Relaxed structures: GaAs/In0.125Al0.1875Ga0.6875As0.625P0.375 on GaAs(001)

Each layer is strained to the substrate's lattice, and an alloy is one quasirandom cell.

Bulk In0.125Al0.1875Ga0.6875As0.625P0.375, strained in its (001) plane (3 Al, 10 As, 11 Ga, 2 In and 6 P atoms), relaxed in r2SCAN+rVV10:
32
Lattice="7.9917 0 0 0 7.9917 0 0 0 11.2119" pbc="T T T"
In 0.068 0.006 0.711
Ga 3.922 0.016 0.736
Al 0.017 3.986 0.672
Ga 3.984 3.982 0.693
As 5.908 0.081 2.134
As 6.009 3.91 2.052
As 1.992 4.004 2.144
P 2.081 7.981 2.225
Ga 1.977 1.96 3.543
Ga 6.026 2.017 3.575
Ga 2.019 6.031 3.588
In 5.987 5.967 3.614
P 0.013 1.989 4.92
As 3.991 2.006 4.942
P 0.108 6 5.003
P 3.9 5.992 5.022
Ga 7.974 0.013 6.293
Al 0.064 3.982 6.278
Ga 3.929 4.024 6.321
Ga 4.018 7.968 6.329
As 5.987 4.006 7.643
As 1.994 0.007 7.7
P 2 3.991 7.672
P 5.999 7.986 7.664
Ga 5.968 1.964 9.025
Ga 2.012 2.055 9.027
Ga 2.006 5.938 9.045
Al 5.977 6.032 9.04
As 0.008 2.08 10.387
As 7.987 5.908 10.41
As 3.971 1.989 10.479
As 3.988 6.006 10.503

A superlattice of the two layers (4 Al, 38 As, 40 Ga, 4 In and 10 P atoms), relaxed in r2SCAN:
96
Lattice="7.9917 0 0 0 7.9917 0 0 0 33.7709" pbc="T T T"
Ga 0.029 0.015 0.69
Ga 0.04 3.981 0.681
Ga 3.977 7.969 0.743
Ga 3.966 4.024 0.765
As 6.018 4.003 2.098
As 6.011 7.986 2.103
As 1.989 0.017 2.154
As 1.981 3.981 2.166
Ga 6 2 3.513
Ga 1.984 5.997 3.545
Ga 6.011 5.993 3.524
Ga 1.995 1.996 3.573
As 4.011 1.999 4.947
As 4.002 5.993 4.933
As 7.979 1.998 4.956
As 7.988 5.995 4.961
Ga 7.987 0.001 6.364
Ga 4.001 3.999 6.356
Ga 7.988 3.995 6.366
Ga 4.002 7.989 6.353
As 1.998 0.001 7.765
As 5.994 -0.001 7.771
As 1.999 3.995 7.77
As 5.993 3.996 7.776
Ga 1.995 1.995 9.184
Ga 5.995 1.995 9.183
Ga 1.994 5.996 9.18
Ga 5.996 5.997 9.18
As 3.997 1.988 10.585
As 7.988 1.997 10.604
As 3.998 6.003 10.58
As 7.987 5.993 10.598
Ga 4 3.998 11.967
Ga 7.982 3.998 12.018
Ga 3.997 7.989 12.007
Ga 7.986 7.988 12.017
As 2.023 4.003 13.383
As 5.962 3.995 13.417
As 2.002 7.98 13.415
As 5.984 7.99 13.436
Ga 2.014 2.009 14.784
Ga 5.962 2.003 14.845
Ga 2.022 5.977 14.824
Ga 5.958 5.987 14.845
As 0.024 2.08 16.166
As 0.005 5.905 16.185
As 3.954 1.985 16.269
As 3.978 6.003 16.309
In 0.06 0.002 17.7
Ga 3.929 0.017 17.743
Al 0.03 3.985 17.662
Ga 3.962 3.975 17.696
As 6.009 3.904 19.029
As 5.912 0.083 19.137
As 1.984 4.007 19.152
P 2.075 7.982 19.218
Ga 1.975 1.958 20.539
Ga 6.03 2.023 20.569
Ga 2.017 6.036 20.588
In 5.988 5.957 20.599
P 0.013 1.993 21.915
As 3.993 2.009 21.933
P 0.104 6 21.996
P 3.903 5.992 22.013
Ga 7.973 0.014 23.282
Al 0.064 3.984 23.271
Ga 3.93 4.027 23.315
Ga 4.021 7.969 23.319
As 5.989 4.006 24.635
As 1.995 0.008 24.686
P 1.999 3.991 24.661
P 6.001 7.986 24.653
Ga 5.97 1.961 26.013
Ga 2.01 2.056 26.016
Ga 2.006 5.938 26.03
Al 5.979 6.033 26.025
As 0.008 2.078 27.376
As 7.987 5.909 27.394
As 3.972 1.989 27.46
As 3.99 6.008 27.483
In 0.076 0.004 28.911
Ga 3.92 0.017 28.928
Al 0.013 3.988 28.865
Ga 3.991 3.984 28.881
As 5.908 0.083 30.321
As 6.008 3.912 30.251
As 1.995 4.005 30.318
P 2.088 7.981 30.428
Ga 1.986 1.977 31.726
Ga 6.028 2.011 31.767
Ga 2.026 6.014 31.776
In 5.982 5.976 31.807
P 0.022 1.993 33.093
As 3.993 2.014 33.138
P 0.113 5.999 33.177
P 3.896 5.984 33.223
